Relaxed structures: bilayer Ti2AsTe2

The layers stand free in vacuum.

One layer alone (1 As, 2 Te and 2 Ti atoms), relaxed in r2SCAN+rVV10:
5
Lattice="3.7081 0 0 -1.854 3.2113 0 0 0 30.24" pbc="T T F"
Te 1.854 1.07 16.789
Ti 0 0 18.554
As 0 2.141 19.968
Ti 1.854 1.07 21.382
Te 0 0 23.146
